Relaxed point defects in GeZn2S4 (I-4)

Each is one defect in a periodic cell, named by the atoms that it adds and removes. Nearby atoms may have rearranged, and its site needn't be the most stable one. Unless it was free, the lattice is the bulk crystal's, which may come from another functional.

P in place of one S atom (Ge8PS31Zn16, charge -1), relaxed in r2SCAN+rVV10:
56
Lattice="-10.3716 0 0 0 -10.3716 0 -5.1858 -5.1858 10.5558" pbc="T T T"
Ge -5.182 -5.173 0.001
Ge -10.313 -10.308 0.077
Zn -7.826 -7.874 0.076
S -6.505 -6.345 1.34
S -9.045 -4.005 1.349
S -6.488 -1.199 1.34
S -1.353 -1.192 1.339
S -3.865 -9.196 1.357
S -1.327 -6.348 1.367
S -3.833 -4.025 1.361
P -8.929 -9.298 1.505
Zn -10.311 -7.825 2.555
Zn -5.195 -7.763 2.616
Zn -10.388 -2.57 2.605
Zn -5.169 -2.604 2.615
S -8.947 -11.637 3.9
S -3.776 -11.639 3.913
S -11.806 -9.059 3.919
S -6.59 -9.08 3.937
S -3.781 -6.452 3.921
S -8.977 -6.433 3.93
S -11.78 -3.9 3.929
S -6.597 -3.908 3.918
Zn -10.38 -10.35 5.236
Ge -2.598 -12.956 5.279
Zn -5.187 -10.377 5.284
Ge -7.792 -7.75 5.273
Ge -2.601 -7.769 5.29
Zn -10.381 -5.189 5.292
Zn -5.187 -5.18 5.282
Ge -7.793 -2.592 5.276
S -11.636 -11.775 6.626
S -6.459 -11.796 6.641
S -9.105 -8.952 6.626
S -3.929 -8.952 6.645
S -6.456 -6.601 6.644
S -9.109 -3.763 6.644
S -3.913 -3.76 6.644
S -11.651 -6.6 6.659
Zn -12.975 -10.372 7.92
Zn -7.787 -10.37 7.907
Zn -7.779 -5.176 7.93
Zn -12.982 -5.191 7.951
S -11.53 -14.224 9.171
S -6.38 -14.242 9.196
S -14.365 -11.696 9.213
S -9.199 -11.686 9.196
S -6.362 -9.058 9.178
S -11.55 -9.048 9.186
S -14.423 -6.506 9.177
S -9.203 -6.516 9.185
Zn -7.76 -12.965 10.545
Zn -12.994 -7.756 10.513
Zn -7.769 -7.779 10.541
Ge -10.373 -5.179 10.538
Ge -5.189 -10.378 10.553

P in place of one S atom (Ge8PS31Zn16, charge +1), relaxed in r2SCAN+rVV10:
56
Lattice="-10.3716 0 0 0 -10.3716 0 -5.1858 -5.1858 10.5558" pbc="T T T"
Ge -5.212 -10.377 0.027
Ge -5.169 -5.141 0.026
Zn -7.782 -2.59 0.022
Zn -2.605 -2.572 0.037
P -9.547 -8.521 1.147
S -0.755 -7.001 1.112
S -3.867 -9.213 1.383
S -6.5 -6.325 1.355
S -9.045 -4.055 1.366
S -3.82 -4.021 1.401
S -6.559 -1.143 1.393
S -1.335 -1.141 1.362
Zn -5.196 -7.761 2.63
Zn -10.385 -2.592 2.609
Zn -5.201 -2.59 2.641
Zn -10.209 -8.01 3.282
S -8.972 -11.627 3.884
S -3.776 -11.646 3.916
S -6.614 -9.089 3.914
S -3.758 -6.442 3.895
S -11.788 -3.928 3.897
S -6.618 -3.917 3.919
S -11.902 -9.188 4.05
S -8.889 -6.396 4.035
Ge -7.793 -12.951 5.261
Zn -10.346 -10.432 5.333
Zn -5.184 -10.367 5.271
Ge -7.705 -7.779 5.346
Ge -2.659 -7.739 5.338
Zn -5.182 -5.185 5.27
Zn -10.407 -5.148 5.325
Ge -2.592 -2.598 5.267
S -6.444 -11.804 6.62
S -3.921 -3.764 6.627
S -9.138 -3.719 6.638
S -11.611 -11.844 6.656
S -9.087 -8.95 6.653
S -3.968 -8.922 6.679
S -11.649 -6.607 6.669
S -6.395 -6.619 6.695
Zn -12.854 -10.274 7.812
Zn -7.885 -5.257 7.82
Zn -7.764 -10.396 7.885
Zn -12.982 -5.169 7.921
S -6.466 -14.284 9.016
S -14.277 -11.626 9.004
S -11.553 -14.236 9.208
S -9.186 -11.657 9.219
S -6.396 -9.099 9.25
S -11.519 -9.002 9.207
S -9.231 -6.522 9.219
S -14.383 -6.448 9.265
Zn -7.884 -13.128 10.409
Ge -15.41 -10.387 10.427
Ge -5.307 -15.482 10.492
Zn -12.909 -12.842 10.457

P in place of one S atom (Ge8PS31Zn16, atomic moments summing to 0.5 μB), relaxed in r2SCAN+rVV10:
56
Lattice="-10.3716 0 0 0 -10.3716 0 -5.1858 -5.1858 10.5558" pbc="T T T"
Ge -10.355 -5.215 0.014
P -9.046 -9.09 1.328
S -6.493 -6.34 1.338
S -6.559 -1.14 1.327
S -3.869 -9.211 1.359
S -1.293 -6.409 1.374
S -9.037 -4.029 1.37
S -3.858 -3.99 1.365
S -1.333 -1.192 1.355
Zn -5.193 -7.769 2.619
Zn -10.391 -2.609 2.622
Zn -5.218 -2.573 2.613
Zn -10.372 -7.812 2.741
S -8.981 -11.642 3.903
S -3.787 -11.639 3.898
S -6.621 -9.083 3.91
S -3.781 -6.454 3.909
S -11.803 -3.918 3.923
S -6.613 -3.908 3.906
S -11.833 -9.109 3.955
S -8.969 -6.428 3.953
Ge -7.782 -12.954 5.266
Zn -10.38 -10.374 5.284
Zn -5.196 -10.372 5.263
Ge -7.783 -7.762 5.291
Ge -2.627 -7.766 5.299
Zn -10.395 -5.173 5.304
Zn -5.194 -5.185 5.269
Ge -2.613 -2.589 5.269
S -11.653 -11.796 6.637
S -6.451 -11.795 6.631
S -9.106 -8.951 6.64
S -3.949 -8.955 6.646
S -3.934 -3.762 6.631
S -9.106 -3.744 6.637
S -11.652 -6.614 6.654
S -6.451 -6.603 6.651
Zn -12.976 -10.365 7.907
Zn -7.777 -10.375 7.903
Zn -12.981 -5.181 7.914
Zn -7.786 -5.173 7.91
S -11.492 -14.234 9.119
S -6.36 -14.253 9.2
S -14.358 -11.707 9.2
S -9.182 -11.687 9.204
S -11.539 -9.052 9.179
S -6.359 -9.082 9.208
S -14.387 -6.546 9.157
S -9.195 -6.515 9.189
Zn -12.869 -12.984 10.51
Zn -12.977 -7.803 10.526
Zn -7.768 -7.783 10.547
Ge -10.372 -5.18 10.531
Zn -7.77 -12.983 10.553
Ge -10.352 -10.353 10.553
Ge -15.539 -5.227 10.55
